Relaxed crystal structures

MnTa2NbS6 (P-1), relaxed in r2SCAN:
{"group": "P-1", "cell": {"a": 5.998, "b": 7.075, "c": 9.133, "alpha": 76.35, "beta": 89.59, "gamma": 89.41}, "sites": [["Mn", "2i", 0.2098, 0.244, 0.2472], ["Ta", "2i", 0.2894, 0.5913, 0.4111], ["Ta", "2i", 0.2899, 0.9053, 0.0859], ["Nb", "2i", 0.3013, 0.2481, 0.7511], ["S", "2i", 0.0755, 0.8977, 0.324], ["S", "2i", 0.0792, 0.5618, 0.656], ["S", "2i", 0.0817, 0.2264, 0.9922], ["S", "2i", 0.4064, 0.5669, 0.1566], ["S", "2i", 0.4135, 0.2408, 0.4923], ["S", "2i", 0.4173, 0.9043, 0.8281]]}

CoTi2NbS6 (R-3), relaxed in r2SCAN:
{"group": "R-3", "cell": {"a": 5.902, "c": 17.191}, "sites": [["Nb", "3a", 0, 0, 0], ["Co", "3b", 0, 0, 0.5], ["Ti", "6c", 0, 0, 0.3306], ["S", "18f", 0.3361, -0.0041, 0.0853]]}

NbS4 (P4/mcc), relaxed in r2SCAN:
{"group": "P4/mcc", "cell": {"a": 5.537, "c": 6.158}, "sites": [["Nb", "2a", 0, 0, 0.25], ["S", "8m", 0.1253, 0.3507, 0]]}

Cs2Co3NbS4 (C222), relaxed in r2SCAN:
{"group": "C222", "cell": {"a": 14.549, "b": 5.422, "c": 5.42}, "sites": [["Nb", "2a", 0, 0, 0], ["Co", "2b", 0, 0.5, 0], ["Co", "2c", 0.5, 0, 0.5], ["Co", "2d", 0, 0, 0.5], ["Cs", "4k", 0.25, 0.25, 0.7499], ["S", "8l", 0.092, 0.2568, 0.2569]]}

Mg4NbRh5 (P4/m), relaxed in r2SCAN:
{"group": "P4/m", "cell": {"a": 6.909, "c": 3.149}, "sites": [["Nb", "1a", 0, 0, 0], ["Mg", "4j", 0.2045, 0.4042, 0], ["Rh", "1d", 0.5, 0.5, 0.5], ["Rh", "4k", 0.2915, 0.0951, 0.5]]}

Sc4NbOs4Rh (P4/m), relaxed in r2SCAN:
{"group": "P4/m", "cell": {"a": 7.161, "c": 3.188}, "sites": [["Nb", "1a", 0, 0, 0], ["Sc", "4j", 0.1988, 0.4012, 0], ["Rh", "1d", 0.5, 0.5, 0.5], ["Os", "4k", 0.2908, 0.0963, 0.5]]}

CoHf2NbS6 (R-3), relaxed in r2SCAN:
{"group": "R-3", "cell": {"a": 6.132, "c": 17.435}, "sites": [["Nb", "3a", 0, 0, 0], ["Co", "3b", 0, 0, 0.5], ["Hf", "6c", 0, 0, 0.3292], ["S", "18f", 0.3286, -0.0079, 0.0862]]}

Nb3W2S10 (P-3m1), relaxed in r2SCAN:
{"group": "P-3m1", "cell": {"a": 3.292, "c": 31.721}, "sites": [["Nb", "1a", 0, 0, 0], ["S", "2d", "1/3", "2/3", 0.0493], ["S", "2c", 0, 0, 0.1537], ["W", "2d", "1/3", "2/3", 0.2017], ["S", "2c", 0, 0, 0.2497], ["S", "2d", "1/3", "2/3", 0.6474], ["Nb", "2c", 0, 0, 0.402], ["S", "2d", "1/3", "2/3", 0.4513]]}
